Relaxed structures from a DFT study of H at the Σ5 (310)[001] symmetric tilt grain boundary in fcc Ir

They can include metastable forms and reference structures, such as a clean host or a free molecule. Learned potentials proposed many of the starting structures, and made any amorphous part.

A periodic cell (HIr176), relaxed in r2SCAN with the first 24 atoms held:
177
Lattice="7.69 6.0794 0 -7.69 6.0794 0 0 0 27.5599" pbc="T T T"
Ir -0.961 2.527 0.591
Ir 2.884 2.526 0.591
Ir -0.961 8.606 0.591
Ir 2.884 8.606 0.591
Ir -6.729 6.672 1.089
Ir -2.884 6.672 1.089
Ir 0.961 6.672 1.089
Ir 4.806 6.672 1.089
Ir -4.806 4.866 1.811
Ir -0.961 4.866 1.811
Ir 2.884 4.866 1.811
Ir -0.961 10.945 1.811
Ir -0.961 1.826 25.749
Ir -4.806 7.905 25.749
Ir -0.961 7.905 25.749
Ir 2.884 7.905 25.749
Ir -2.884 3.633 26.471
Ir 0.961 3.632 26.471
Ir -2.884 9.712 26.471
Ir 0.961 9.712 26.471
Ir -4.806 5.566 26.968
Ir -0.961 5.566 26.968
Ir 2.884 5.566 26.968
Ir 6.729 5.566 26.968
Ir -2.883 3.018 2.313
Ir 0.962 3.019 2.31
Ir -2.883 9.098 2.313
Ir 0.962 9.097 2.313
Ir -0.961 1.223 2.912
Ir -4.806 7.303 2.912
Ir -0.962 7.302 2.913
Ir 2.884 7.303 2.913
Ir -6.731 5.45 3.538
Ir -2.885 5.449 3.539
Ir 4.804 5.449 3.539
Ir 0.96 5.451 3.537
Ir -0.962 3.637 4.184
Ir 2.88 3.637 4.184
Ir -0.963 9.717 4.186
Ir 2.882 9.717 4.186
Ir 0.96 1.825 4.749
Ir -2.884 7.905 4.753
Ir 0.96 7.905 4.754
Ir 4.805 7.905 4.753
Ir -4.807 6.074 5.354
Ir -0.961 6.074 5.356
Ir 2.882 6.074 5.356
Ir 6.727 6.074 5.354
Ir -2.884 4.258 5.974
Ir 0.96 4.258 5.973
Ir 4.803 4.258 5.974
Ir 0.959 10.338 5.974
Ir -0.963 2.419 6.599
Ir 2.882 2.42 6.599
Ir -0.964 8.496 6.601
Ir 2.883 8.496 6.601
Ir -6.731 6.708 7.167
Ir -2.885 6.701 7.171
Ir 0.959 6.7 7.172
Ir 4.802 6.701 7.171
Ir -4.801 4.859 7.796
Ir -0.962 4.861 7.799
Ir 2.881 4.861 7.799
Ir -0.97 10.938 7.796
Ir -2.885 3.046 8.419
Ir 0.958 3.046 8.417
Ir -2.889 9.126 8.419
Ir 0.958 9.117 8.418
Ir -0.973 1.221 9.012
Ir -4.801 7.301 9.011
Ir -0.963 7.293 9.021
Ir 2.878 7.293 9.021
Ir -6.731 5.463 9.536
Ir -2.885 5.484 9.591
Ir 0.959 5.482 9.59
Ir 4.803 5.484 9.591
Ir -0.964 3.672 10.239
Ir 2.881 3.672 10.239
Ir -0.974 9.739 10.235
Ir 2.891 9.739 10.234
Ir 0.957 1.857 10.856
Ir -2.886 7.898 10.865
Ir 0.957 7.894 10.864
Ir 4.801 7.898 10.865
H -6.733 5.985 11.265
Ir -4.772 6.105 11.476
Ir -0.962 6.101 11.464
Ir 2.875 6.101 11.465
Ir 6.685 6.105 11.476
Ir -2.887 4.254 11.97
Ir 0.956 4.259 11.975
Ir 4.8 4.254 11.97
Ir 0.956 10.301 11.992
Ir -0.974 2.458 12.7
Ir 2.889 2.458 12.7
Ir -0.968 8.522 12.693
Ir 2.883 8.523 12.693
Ir -6.732 6.611 13.226
Ir -2.878 6.592 13.197
Ir 0.958 6.595 13.192
Ir 4.793 6.592 13.197
Ir -2.886 3.546 14.375
Ir 0.96 3.539 14.376
Ir -2.884 9.626 14.375
Ir 0.96 9.615 14.385
Ir -4.808 5.475 14.878
Ir -0.962 5.477 14.872
Ir 2.878 5.477 14.873
Ir 6.726 5.476 14.878
Ir 0.957 1.207 15.615
Ir -2.887 7.285 15.598
Ir 0.957 7.281 15.599
Ir 4.801 7.285 15.598
Ir -0.965 3.054 16.101
Ir 2.881 3.054 16.102
Ir -0.966 9.133 16.102
Ir 2.883 9.133 16.102
Ir -2.886 4.849 16.699
Ir 0.958 4.847 16.699
Ir 4.802 4.849 16.699
Ir 0.958 10.927 16.701
Ir -4.807 6.702 17.329
Ir -0.964 6.701 17.326
Ir 2.881 6.7 17.326
Ir 6.724 6.702 17.329
Ir -2.884 2.434 17.973
Ir 0.961 2.436 17.977
Ir -2.884 8.514 17.973
Ir 0.961 8.514 17.973
Ir -4.808 4.248 18.541
Ir -0.964 4.247 18.541
Ir 2.881 4.247 18.541
Ir -0.964 10.327 18.541
Ir -6.732 6.078 19.145
Ir -2.886 6.078 19.144
Ir 0.958 6.078 19.143
Ir 4.803 6.078 19.144
Ir -0.962 1.815 19.764
Ir -4.807 7.894 19.764
Ir -0.962 7.894 19.762
Ir 2.883 7.894 19.762
Ir -2.885 3.657 20.389
Ir 0.959 3.657 20.39
Ir -2.886 9.736 20.389
Ir 0.959 9.736 20.388
Ir -4.807 5.452 20.959
Ir -0.961 5.452 20.96
Ir 2.882 5.452 20.96
Ir 6.728 5.452 20.959
Ir 0.96 1.215 21.586
Ir -2.885 7.295 21.586
Ir 0.959 7.295 21.585
Ir 4.804 7.295 21.586
Ir -0.961 3.031 22.205
Ir 2.884 3.031 22.205
Ir -0.961 9.11 22.204
Ir 2.884 9.11 22.204
Ir -2.884 4.862 22.807
Ir 0.961 4.862 22.808
Ir 4.806 4.862 22.807
Ir 0.961 10.941 22.807
Ir -4.808 6.675 23.375
Ir -0.963 6.675 23.375
Ir 2.882 6.675 23.375
Ir 6.727 6.675 23.375
Ir -2.884 2.408 24.022
Ir 0.961 2.408 24.022
Ir -2.884 8.487 24.022
Ir 0.961 8.487 24.021
Ir -4.805 4.261 24.647
Ir -0.96 4.261 24.647
Ir 2.885 4.261 24.647
Ir -0.96 10.34 24.647
Ir -6.728 6.056 25.246
Ir -2.883 6.056 25.246
Ir 0.962 6.056 25.246
Ir 4.807 6.056 25.246

A periodic cell (HIr175), relaxed in r2SCAN with the first 24 atoms held:
176
Lattice="7.69 6.0794 0 -7.69 6.0794 0 0 0 27.5599" pbc="T T T"
Ir -0.961 2.527 0.591
Ir 2.884 2.526 0.591
Ir -0.961 8.606 0.591
Ir 2.884 8.606 0.591
Ir -6.729 6.672 1.089
Ir -2.884 6.672 1.089
Ir 0.961 6.672 1.089
Ir 4.806 6.672 1.089
Ir -4.806 4.866 1.811
Ir -0.961 4.866 1.811
Ir 2.884 4.866 1.811
Ir -0.961 10.945 1.811
Ir -0.961 1.826 25.749
Ir -4.806 7.905 25.749
Ir -0.961 7.905 25.749
Ir 2.884 7.905 25.749
Ir -2.884 3.633 26.471
Ir 0.961 3.632 26.471
Ir -2.884 9.712 26.471
Ir 0.961 9.712 26.471
Ir -4.806 5.566 26.968
Ir -0.961 5.566 26.968
Ir 2.884 5.566 26.968
Ir 6.729 5.566 26.968
Ir -2.882 3.01 2.323
Ir 0.963 3.014 2.319
Ir -2.882 9.091 2.318
Ir 0.962 9.093 2.319
Ir -0.956 1.218 2.916
Ir -4.805 7.298 2.917
Ir -0.961 7.297 2.917
Ir 2.882 7.296 2.919
Ir -6.73 5.441 3.546
Ir -2.884 5.44 3.547
Ir 0.961 5.441 3.545
Ir 4.806 5.445 3.547
Ir -0.963 3.627 4.194
Ir 2.884 3.631 4.192
Ir -0.962 9.71 4.192
Ir 2.885 9.706 4.194
Ir 0.965 1.814 4.762
Ir -2.882 7.895 4.763
Ir 0.96 7.893 4.762
Ir 4.808 7.889 4.786
Ir -4.804 6.06 5.364
Ir -0.961 6.06 5.364
Ir 2.888 6.062 5.369
Ir 6.728 6.062 5.366
Ir -2.883 4.24 5.987
Ir 0.964 4.245 5.984
Ir 4.807 4.239 5.988
Ir 0.961 10.323 5.983
Ir -0.946 2.404 6.627
Ir 2.887 2.401 6.613
Ir -0.961 8.48 6.612
Ir 2.872 8.482 6.628
Ir -6.729 6.677 7.182
Ir -2.883 6.686 7.186
Ir 0.964 6.676 7.183
Ir 4.81 6.672 7.203
Ir -4.804 4.84 7.807
Ir -0.959 4.838 7.808
Ir 2.891 4.836 7.823
Ir -0.965 10.914 7.822
Ir -2.883 3.03 8.441
Ir 0.966 3.02 8.427
Ir 0.963 9.099 8.424
Ir -2.883 9.111 8.457
Ir -0.961 1.18 9.039
Ir -4.803 7.275 9.033
Ir -0.962 7.273 9.032
Ir 2.885 7.258 9.043
Ir 4.809 5.428 9.636
Ir -6.729 5.458 9.597
Ir -2.882 5.465 9.604
Ir 0.966 5.454 9.598
Ir -0.956 3.628 10.246
Ir 2.884 9.712 10.246
Ir 2.916 3.64 10.3
Ir -0.97 9.723 10.27
Ir 0.97 1.792 10.878
Ir 4.806 7.825 10.899
Ir -2.889 7.886 10.867
Ir 0.959 7.869 10.877
Ir -4.811 6.075 11.461
Ir -0.958 6.062 11.458
Ir 2.876 6.061 11.456
Ir 6.738 6.072 11.455
Ir -2.883 4.216 11.958
Ir 0.983 4.219 11.963
Ir 0.949 10.306 11.964
Ir -0.971 2.406 12.721
Ir 2.895 2.411 12.706
Ir -0.963 8.468 12.671
Ir 2.893 8.487 12.719
H -2.089 9.805 12.727
Ir 4.801 6.397 13.147
Ir -6.721 6.575 13.187
Ir -2.885 6.563 13.171
Ir 0.961 6.562 13.186
Ir -2.913 9.778 14.235
Ir -2.886 3.595 14.364
Ir 0.952 3.583 14.37
Ir 0.963 9.662 14.369
Ir 2.86 5.51 14.846
Ir 6.739 5.516 14.844
Ir -4.814 5.511 14.864
Ir -0.966 5.514 14.862
Ir -2.894 7.348 15.547
Ir 4.796 7.32 15.532
Ir 0.952 1.241 15.577
Ir 0.953 7.319 15.573
Ir -0.993 9.181 16.044
Ir -0.97 3.088 16.08
Ir 2.894 3.097 16.051
Ir 2.881 9.167 16.08
Ir -2.89 4.893 16.685
Ir 0.953 4.886 16.687
Ir 4.799 4.891 16.675
Ir 0.954 10.964 16.685
Ir -4.807 6.743 17.297
Ir -0.975 6.744 17.294
Ir 2.88 6.733 17.295
Ir 6.718 6.734 17.297
Ir -2.89 2.466 17.941
Ir 0.962 2.469 17.949
Ir -2.888 8.549 17.942
Ir 0.947 8.551 17.942
Ir -4.812 4.277 18.521
Ir -0.968 4.276 18.523
Ir 2.88 4.277 18.514
Ir -0.972 10.357 18.514
Ir -6.734 6.108 19.123
Ir -2.891 6.109 19.125
Ir 0.953 6.109 19.122
Ir 4.798 6.108 19.119
Ir -0.964 1.841 19.739
Ir -4.81 7.922 19.742
Ir -0.966 7.922 19.741
Ir 2.875 7.921 19.738
Ir -2.889 3.679 20.369
Ir 0.958 3.682 20.372
Ir -2.889 9.76 20.371
Ir 0.955 9.76 20.371
Ir -4.811 5.475 20.943
Ir -0.965 5.475 20.943
Ir 2.879 5.476 20.941
Ir 6.725 5.475 20.941
Ir 0.958 1.235 21.571
Ir -2.888 7.314 21.573
Ir 0.955 7.314 21.571
Ir 4.802 7.314 21.567
Ir -0.964 3.047 22.19
Ir 2.882 3.048 22.192
Ir -0.964 9.127 22.192
Ir 2.881 9.126 22.19
Ir -2.886 4.875 22.794
Ir 0.959 4.876 22.796
Ir 4.804 4.876 22.794
Ir 0.958 10.955 22.795
Ir -4.81 6.687 23.365
Ir -0.965 6.687 23.365
Ir 2.88 6.688 23.363
Ir 6.725 6.687 23.363
Ir -2.885 2.417 24.015
Ir 0.959 2.417 24.015
Ir -2.885 8.497 24.016
Ir 0.96 8.496 24.016
Ir -4.807 4.267 24.64
Ir -0.961 4.267 24.64
Ir 2.884 4.268 24.64
Ir -0.962 10.347 24.64
Ir -6.729 6.06 25.239
Ir -2.884 6.059 25.24
Ir 0.962 6.061 25.24
Ir 4.807 6.061 25.239

A periodic cell (HIr176), relaxed in r2SCAN with the first 24 atoms held:
177
Lattice="7.69 6.0794 0 -7.69 6.0794 0 0 0 27.5599" pbc="T T T"
Ir -0.961 2.527 0.591
Ir 2.884 2.526 0.591
Ir -0.961 8.606 0.591
Ir 2.884 8.606 0.591
Ir -6.729 6.672 1.089
Ir -2.884 6.672 1.089
Ir 0.961 6.672 1.089
Ir 4.806 6.672 1.089
Ir -4.806 4.866 1.811
Ir -0.961 4.866 1.811
Ir 2.884 4.866 1.811
Ir -0.961 10.945 1.811
Ir -0.961 1.826 25.749
Ir -4.806 7.905 25.749
Ir -0.961 7.905 25.749
Ir 2.884 7.905 25.749
Ir -2.884 3.633 26.471
Ir 0.961 3.632 26.471
Ir -2.884 9.712 26.471
Ir 0.961 9.712 26.471
Ir -4.806 5.566 26.968
Ir -0.961 5.566 26.968
Ir 2.884 5.566 26.968
Ir 6.729 5.566 26.968
Ir -2.883 3.019 2.313
Ir 0.962 3.019 2.313
Ir -2.883 9.098 2.312
Ir 0.962 9.099 2.313
Ir -0.961 1.224 2.912
Ir -4.806 7.303 2.912
Ir -0.961 7.304 2.912
Ir 2.884 7.304 2.911
Ir -6.731 5.451 3.538
Ir -2.885 5.451 3.538
Ir 0.96 5.452 3.537
Ir 4.805 5.452 3.537
Ir -0.963 3.639 4.185
Ir 2.882 3.64 4.183
Ir -0.964 9.719 4.185
Ir 2.882 9.719 4.186
Ir 0.96 1.827 4.751
Ir -2.884 7.907 4.751
Ir 0.961 7.908 4.753
Ir 4.806 7.907 4.753
Ir -4.807 6.076 5.355
Ir -0.961 6.076 5.355
Ir 2.883 6.078 5.353
Ir 6.727 6.076 5.355
Ir -2.885 4.261 5.975
Ir 0.961 4.262 5.971
Ir 4.803 4.262 5.971
Ir 0.959 10.341 5.975
Ir -0.963 2.422 6.601
Ir 2.882 2.422 6.595
Ir -0.962 8.501 6.6
Ir 2.882 8.5 6.601
Ir -6.732 6.705 7.169
Ir -2.885 6.705 7.169
Ir 0.959 6.705 7.172
Ir 4.804 6.705 7.172
Ir -4.808 4.863 7.796
Ir -0.963 4.864 7.796
Ir 2.882 4.864 7.795
Ir -0.964 10.943 7.796
Ir -2.886 3.048 8.418
Ir 0.958 3.05 8.413
Ir -2.886 9.13 8.413
Ir 0.958 9.128 8.418
Ir -0.965 1.217 9.018
Ir -4.809 7.305 9.005
Ir -0.963 7.296 9.018
Ir 2.881 7.297 9.021
Ir -6.731 5.486 9.588
Ir -2.886 5.486 9.588
Ir 0.96 5.487 9.587
Ir 4.804 5.487 9.587
Ir -0.96 3.674 10.232
Ir 2.882 3.675 10.232
Ir 2.881 9.748 10.237
Ir -0.967 9.753 10.232
Ir 0.957 1.826 10.85
Ir -2.887 7.906 10.85
Ir 0.958 7.899 10.862
Ir 4.802 7.899 10.862
Ir -4.811 6.103 11.404
Ir -0.965 6.106 11.457
Ir 2.879 6.106 11.463
Ir 6.724 6.106 11.458
Ir -2.878 4.25 11.965
Ir 0.956 4.259 11.965
Ir 4.802 4.259 11.965
Ir 0.946 10.33 11.965
Ir -0.962 2.445 12.682
Ir 2.879 2.502 12.675
Ir -0.967 8.525 12.682
Ir 2.88 8.528 12.688
Ir -6.749 6.6 13.189
Ir -2.869 6.6 13.189
Ir 0.957 6.594 13.189
Ir 4.804 6.594 13.189
H -4.796 6.134 13.366
Ir -2.886 3.535 14.373
Ir 0.958 3.536 14.371
Ir -2.883 9.615 14.37
Ir 0.961 9.614 14.373
Ir -0.962 5.469 14.873
Ir 2.881 5.472 14.866
Ir 6.724 5.469 14.873
Ir -4.81 5.441 14.951
Ir 0.945 1.204 15.607
Ir -2.875 7.283 15.608
Ir 0.959 7.277 15.596
Ir 4.8 7.277 15.596
Ir -0.964 3.048 16.101
Ir 2.88 3.048 16.096
Ir -0.964 9.127 16.101
Ir 2.881 9.104 16.111
Ir -2.881 4.84 16.705
Ir 0.959 4.841 16.696
Ir 4.801 4.841 16.695
Ir 0.952 10.919 16.705
Ir -4.809 6.709 17.338
Ir -0.96 6.694 17.328
Ir 2.881 6.689 17.327
Ir 6.722 6.694 17.328
Ir -2.884 2.427 17.974
Ir 0.961 2.43 17.974
Ir -2.885 8.51 17.975
Ir 0.96 8.506 17.974
Ir -4.809 4.243 18.544
Ir -0.962 4.241 18.543
Ir 2.881 4.241 18.542
Ir -0.966 10.321 18.543
Ir -6.732 6.074 19.145
Ir -2.887 6.074 19.145
Ir 0.959 6.071 19.144
Ir 4.803 6.071 19.144
Ir -0.962 1.81 19.763
Ir -4.807 7.892 19.769
Ir -0.962 7.89 19.763
Ir 2.883 7.888 19.762
Ir -2.885 3.653 20.389
Ir 0.961 3.652 20.392
Ir -2.887 9.732 20.392
Ir 0.959 9.732 20.389
Ir -4.807 5.448 20.961
Ir -0.962 5.448 20.96
Ir 2.883 5.449 20.961
Ir 6.728 5.448 20.959
Ir 0.959 1.212 21.587
Ir -2.886 7.291 21.587
Ir 0.959 7.291 21.586
Ir 4.805 7.291 21.586
Ir -0.961 3.028 22.205
Ir 2.884 3.029 22.207
Ir -0.961 9.107 22.205
Ir 2.884 9.107 22.204
Ir -2.884 4.859 22.807
Ir 0.961 4.86 22.809
Ir 4.806 4.86 22.809
Ir 0.961 10.938 22.808
Ir -4.808 6.672 23.376
Ir -0.963 6.672 23.375
Ir 2.882 6.673 23.375
Ir 6.727 6.673 23.375
Ir -2.884 2.406 24.022
Ir 0.961 2.406 24.022
Ir -2.884 8.486 24.022
Ir 0.961 8.485 24.022
Ir -4.806 4.259 24.647
Ir -0.96 4.26 24.647
Ir 2.884 4.26 24.648
Ir -0.96 10.339 24.647
Ir -6.728 6.054 25.246
Ir -2.883 6.055 25.246
Ir 0.962 6.055 25.247
Ir 4.807 6.055 25.247

A periodic cell (HIr176), relaxed in r2SCAN with the first 24 atoms held:
177
Lattice="7.69 6.0794 0 -7.69 6.0794 0 0 0 27.5599" pbc="T T T"
Ir -0.961 2.527 0.591
Ir 2.884 2.526 0.591
Ir -0.961 8.606 0.591
Ir 2.884 8.606 0.591
Ir -6.729 6.672 1.089
Ir -2.884 6.672 1.089
Ir 0.961 6.672 1.089
Ir 4.806 6.672 1.089
Ir -4.806 4.866 1.811
Ir -0.961 4.866 1.811
Ir 2.884 4.866 1.811
Ir -0.961 10.945 1.811
Ir -0.961 1.826 25.749
Ir -4.806 7.905 25.749
Ir -0.961 7.905 25.749
Ir 2.884 7.905 25.749
Ir -2.884 3.633 26.471
Ir 0.961 3.632 26.471
Ir -2.884 9.712 26.471
Ir 0.961 9.712 26.471
Ir -4.806 5.566 26.968
Ir -0.961 5.566 26.968
Ir 2.884 5.566 26.968
Ir 6.729 5.566 26.968
Ir -2.883 3.019 2.313
Ir 0.962 3.019 2.313
Ir -2.883 9.098 2.313
Ir 0.962 9.098 2.313
Ir -0.961 1.224 2.912
Ir -4.806 7.304 2.912
Ir -0.961 7.304 2.912
Ir 2.884 7.303 2.912
Ir -6.73 5.452 3.537
Ir -2.885 5.452 3.537
Ir 0.959 5.451 3.538
Ir 4.805 5.451 3.538
Ir -0.964 3.639 4.185
Ir 2.881 3.639 4.186
Ir -0.963 9.719 4.185
Ir 2.882 9.719 4.184
Ir 0.96 1.828 4.753
Ir -2.884 7.907 4.753
Ir 0.96 7.907 4.751
Ir 4.806 7.907 4.751
Ir -4.807 6.078 5.353
Ir -0.963 6.076 5.355
Ir 2.883 6.076 5.355
Ir 6.729 6.076 5.355
Ir -2.887 4.262 5.971
Ir 0.959 4.261 5.975
Ir 4.805 4.261 5.975
Ir 0.961 10.341 5.971
Ir -0.963 2.421 6.601
Ir 2.882 2.42 6.601
Ir -0.964 8.501 6.601
Ir 2.882 8.501 6.595
Ir -6.731 6.704 7.172
Ir -2.886 6.704 7.172
Ir 0.958 6.704 7.169
Ir 4.805 6.704 7.169
Ir -4.808 4.863 7.795
Ir -0.964 4.864 7.796
Ir 2.882 4.862 7.796
Ir -0.963 10.943 7.796
Ir -2.886 3.05 8.413
Ir 0.958 3.048 8.418
Ir -2.887 9.127 8.418
Ir 0.958 9.129 8.413
Ir -0.964 1.216 9.018
Ir -4.809 7.297 9.021
Ir -0.965 7.296 9.018
Ir 2.88 7.304 9.005
Ir -6.73 5.486 9.587
Ir -2.886 5.486 9.587
Ir 0.959 5.485 9.588
Ir 4.804 5.485 9.588
Ir -0.968 3.673 10.232
Ir 2.881 3.668 10.237
Ir -0.96 9.753 10.232
Ir 2.881 9.754 10.232
Ir 0.958 1.819 10.863
Ir -2.888 7.899 10.862
Ir 0.957 7.905 10.85
Ir 4.803 7.905 10.851
Ir 2.879 6.102 11.404
Ir -4.811 6.106 11.463
Ir -0.966 6.105 11.458
Ir 6.725 6.105 11.458
Ir 0.945 4.25 11.965
Ir 4.812 4.25 11.965
Ir -2.889 4.259 11.965
Ir 0.956 10.338 11.965
Ir -0.968 2.445 12.682
Ir 2.88 2.449 12.688
Ir -0.962 8.524 12.682
Ir 2.879 8.58 12.676
Ir -6.733 6.593 13.189
Ir -2.886 6.594 13.189
Ir 0.94 6.599 13.189
Ir 4.821 6.599 13.189
H 2.885 6.133 13.363
Ir -2.883 3.536 14.371
Ir 0.961 3.535 14.373
Ir -2.886 9.614 14.373
Ir 0.958 9.617 14.371
Ir -4.809 5.472 14.866
Ir -0.966 5.47 14.873
Ir 6.727 5.47 14.873
Ir 2.88 5.441 14.951
Ir 0.959 1.198 15.595
Ir -2.89 7.277 15.595
Ir 0.944 7.284 15.607
Ir 4.814 7.284 15.607
Ir -0.964 3.048 16.101
Ir 2.88 3.026 16.111
Ir -0.965 9.128 16.101
Ir 2.88 9.129 16.097
Ir -2.889 4.842 16.696
Ir 0.951 4.84 16.705
Ir 4.809 4.84 16.705
Ir 0.959 10.921 16.696
Ir -4.809 6.689 17.327
Ir -0.968 6.694 17.328
Ir 2.881 6.71 17.337
Ir 6.73 6.695 17.328
Ir -2.885 2.431 17.975
Ir 0.959 2.427 17.974
Ir -2.884 8.507 17.974
Ir 0.961 8.51 17.975
Ir -4.809 4.242 18.542
Ir -0.966 4.242 18.543
Ir 2.881 4.243 18.544
Ir -0.962 10.321 18.543
Ir -6.731 6.072 19.144
Ir -2.887 6.072 19.144
Ir 0.958 6.075 19.145
Ir 4.803 6.075 19.145
Ir -0.962 1.811 19.763
Ir -4.807 7.888 19.762
Ir -0.963 7.89 19.763
Ir 2.882 7.893 19.769
Ir -2.888 3.653 20.392
Ir 0.959 3.653 20.389
Ir -2.886 9.733 20.389
Ir 0.961 9.732 20.392
Ir -4.807 5.449 20.961
Ir -0.963 5.449 20.959
Ir 2.882 5.448 20.96
Ir 6.728 5.449 20.959
Ir 0.959 1.212 21.585
Ir -2.885 7.291 21.586
Ir 0.959 7.292 21.587
Ir 4.804 7.292 21.587
Ir -0.961 3.028 22.205
Ir 2.884 3.028 22.204
Ir -0.961 9.108 22.205
Ir 2.884 9.108 22.207
Ir -2.884 4.86 22.809
Ir 0.961 4.859 22.808
Ir 4.806 4.859 22.807
Ir 0.961 10.94 22.809
Ir -4.808 6.673 23.375
Ir -0.963 6.673 23.375
Ir 2.882 6.672 23.375
Ir 6.727 6.673 23.375
Ir -2.884 2.406 24.022
Ir 0.961 2.406 24.022
Ir -2.884 8.486 24.022
Ir 0.961 8.486 24.022
Ir -4.806 4.26 24.648
Ir -0.961 4.26 24.647
Ir 2.884 4.259 24.647
Ir -0.96 10.339 24.647
Ir -6.728 6.055 25.247
Ir -2.883 6.055 25.247
Ir 0.962 6.054 25.246
Ir 4.807 6.055 25.246

A periodic cell (HIr176), relaxed in r2SCAN with the first 24 atoms held:
177
Lattice="7.69 6.0794 0 -7.69 6.0794 0 0 0 27.5599" pbc="T T T"
Ir -0.961 2.527 0.591
Ir 2.884 2.526 0.591
Ir -0.961 8.606 0.591
Ir 2.884 8.606 0.591
Ir -6.729 6.672 1.089
Ir -2.884 6.672 1.089
Ir 0.961 6.672 1.089
Ir 4.806 6.672 1.089
Ir -4.806 4.866 1.811
Ir -0.961 4.866 1.811
Ir 2.884 4.866 1.811
Ir -0.961 10.945 1.811
Ir -0.961 1.826 25.749
Ir -4.806 7.905 25.749
Ir -0.961 7.905 25.749
Ir 2.884 7.905 25.749
Ir -2.884 3.633 26.471
Ir 0.961 3.632 26.471
Ir -2.884 9.712 26.471
Ir 0.961 9.712 26.471
Ir -4.806 5.566 26.968
Ir -0.961 5.566 26.968
Ir 2.884 5.566 26.968
Ir 6.729 5.566 26.968
Ir -2.883 3.017 2.312
Ir 0.962 3.016 2.313
Ir -2.883 9.096 2.313
Ir 0.962 9.096 2.312
Ir -0.961 1.221 2.912
Ir -4.806 7.3 2.912
Ir -0.961 7.301 2.912
Ir 2.884 7.301 2.911
Ir -6.73 5.447 3.538
Ir -2.885 5.447 3.538
Ir 0.96 5.447 3.538
Ir 4.804 5.447 3.538
Ir -0.963 3.634 4.184
Ir 2.882 3.634 4.184
Ir -0.963 9.713 4.184
Ir 2.882 9.714 4.185
Ir 0.96 1.821 4.752
Ir -2.884 7.901 4.752
Ir 0.96 7.902 4.751
Ir 4.806 7.902 4.75
Ir -4.807 6.069 5.355
Ir -0.962 6.069 5.354
Ir 2.883 6.07 5.352
Ir 6.728 6.069 5.354
Ir -2.885 4.253 5.974
Ir 0.959 4.253 5.972
Ir 4.804 4.253 5.972
Ir 0.959 10.332 5.974
Ir -0.963 2.411 6.6
Ir 2.882 2.411 6.599
Ir -0.963 8.49 6.6
Ir 2.882 8.491 6.599
Ir -6.731 6.694 7.171
Ir -2.886 6.694 7.17
Ir 0.961 6.694 7.167
Ir 4.802 6.694 7.167
Ir -4.808 4.851 7.797
Ir -0.963 4.853 7.796
Ir 2.882 4.855 7.79
Ir -0.963 10.932 7.796
Ir -2.887 3.034 8.416
Ir 0.958 3.037 8.414
Ir -2.887 9.117 8.414
Ir 0.959 9.114 8.416
Ir -0.966 1.204 9.016
Ir -4.809 7.285 9.015
Ir -0.963 7.283 9.016
Ir 2.881 7.283 9.017
Ir -6.731 5.469 9.585
Ir -2.885 5.469 9.585
Ir 0.96 5.473 9.585
Ir 4.804 5.473 9.585
Ir -0.967 3.657 10.231
Ir 2.881 3.672 10.222
Ir -0.959 9.736 10.231
Ir 2.881 9.731 10.233
Ir 0.951 1.802 10.854
Ir -2.881 7.882 10.854
Ir 0.959 7.884 10.863
Ir 4.801 7.884 10.864
Ir -4.811 6.067 11.448
Ir -0.966 6.09 11.458
Ir 2.879 6.091 11.463
Ir 6.724 6.09 11.458
Ir -2.891 4.241 11.964
Ir 0.944 4.248 11.953
Ir 4.814 4.248 11.952
Ir 0.958 10.32 11.964
Ir 2.88 2.404 12.607
Ir -0.966 2.433 12.686
Ir -0.963 8.512 12.686
Ir 2.88 8.515 12.692
Ir -6.731 6.578 13.186
Ir -2.888 6.578 13.186
Ir 0.956 6.58 13.188
Ir 4.805 6.579 13.188
H 2.901 3.086 14.199
Ir -2.884 3.551 14.37
Ir 0.942 3.556 14.37
Ir -2.867 9.635 14.37
Ir 0.959 9.629 14.37
Ir -4.809 5.485 14.871
Ir -0.961 5.481 14.877
Ir 2.88 5.537 14.884
Ir 6.723 5.481 14.877
Ir 0.947 1.207 15.595
Ir -2.876 7.285 15.595
Ir 0.957 7.294 15.595
Ir 4.803 7.295 15.594
Ir -0.965 3.063 16.102
Ir -0.963 9.143 16.102
Ir 2.881 9.143 16.097
Ir 2.88 3.06 16.155
Ir -2.887 4.856 16.697
Ir 0.957 4.863 16.709
Ir 4.804 4.863 16.709
Ir 0.959 10.936 16.697
Ir -4.809 6.705 17.322
Ir -0.96 6.711 17.328
Ir 2.881 6.712 17.327
Ir 6.722 6.71 17.327
Ir -2.885 2.444 17.972
Ir 0.961 2.443 17.971
Ir -2.884 8.522 17.971
Ir 0.961 8.523 17.972
Ir -4.808 4.255 18.538
Ir -0.964 4.254 18.541
Ir -0.962 10.334 18.541
Ir 2.881 4.263 18.554
Ir -6.732 6.085 19.142
Ir -2.886 6.085 19.142
Ir 0.958 6.087 19.146
Ir 4.804 6.087 19.147
Ir -0.963 1.821 19.763
Ir -4.807 7.899 19.763
Ir -0.961 7.901 19.763
Ir 2.883 7.901 19.765
Ir -2.886 3.663 20.387
Ir 0.958 3.663 20.391
Ir -2.884 9.743 20.39
Ir 0.96 9.742 20.387
Ir -4.807 5.458 20.958
Ir -0.962 5.459 20.959
Ir 2.883 5.459 20.964
Ir 6.728 5.459 20.959
Ir 0.959 1.22 21.585
Ir -2.885 7.299 21.585
Ir 0.961 7.3 21.588
Ir 4.803 7.3 21.588
Ir -0.962 3.035 22.204
Ir 2.884 3.035 22.204
Ir -0.96 9.114 22.204
Ir 2.884 9.116 22.206
Ir -2.884 4.866 22.807
Ir 0.961 4.865 22.809
Ir 4.807 4.865 22.809
Ir 0.961 10.945 22.807
Ir -4.808 6.678 23.374
Ir -0.963 6.678 23.375
Ir 2.882 6.678 23.376
Ir 6.727 6.678 23.375
Ir -2.884 2.411 24.023
Ir 0.961 2.41 24.022
Ir -2.884 8.489 24.022
Ir 0.961 8.49 24.023
Ir -4.805 4.263 24.648
Ir -0.961 4.262 24.647
Ir 2.885 4.262 24.647
Ir -0.96 10.342 24.647
Ir -6.728 6.057 25.246
Ir -2.883 6.057 25.246
Ir 0.962 6.057 25.246
Ir 4.807 6.057 25.246
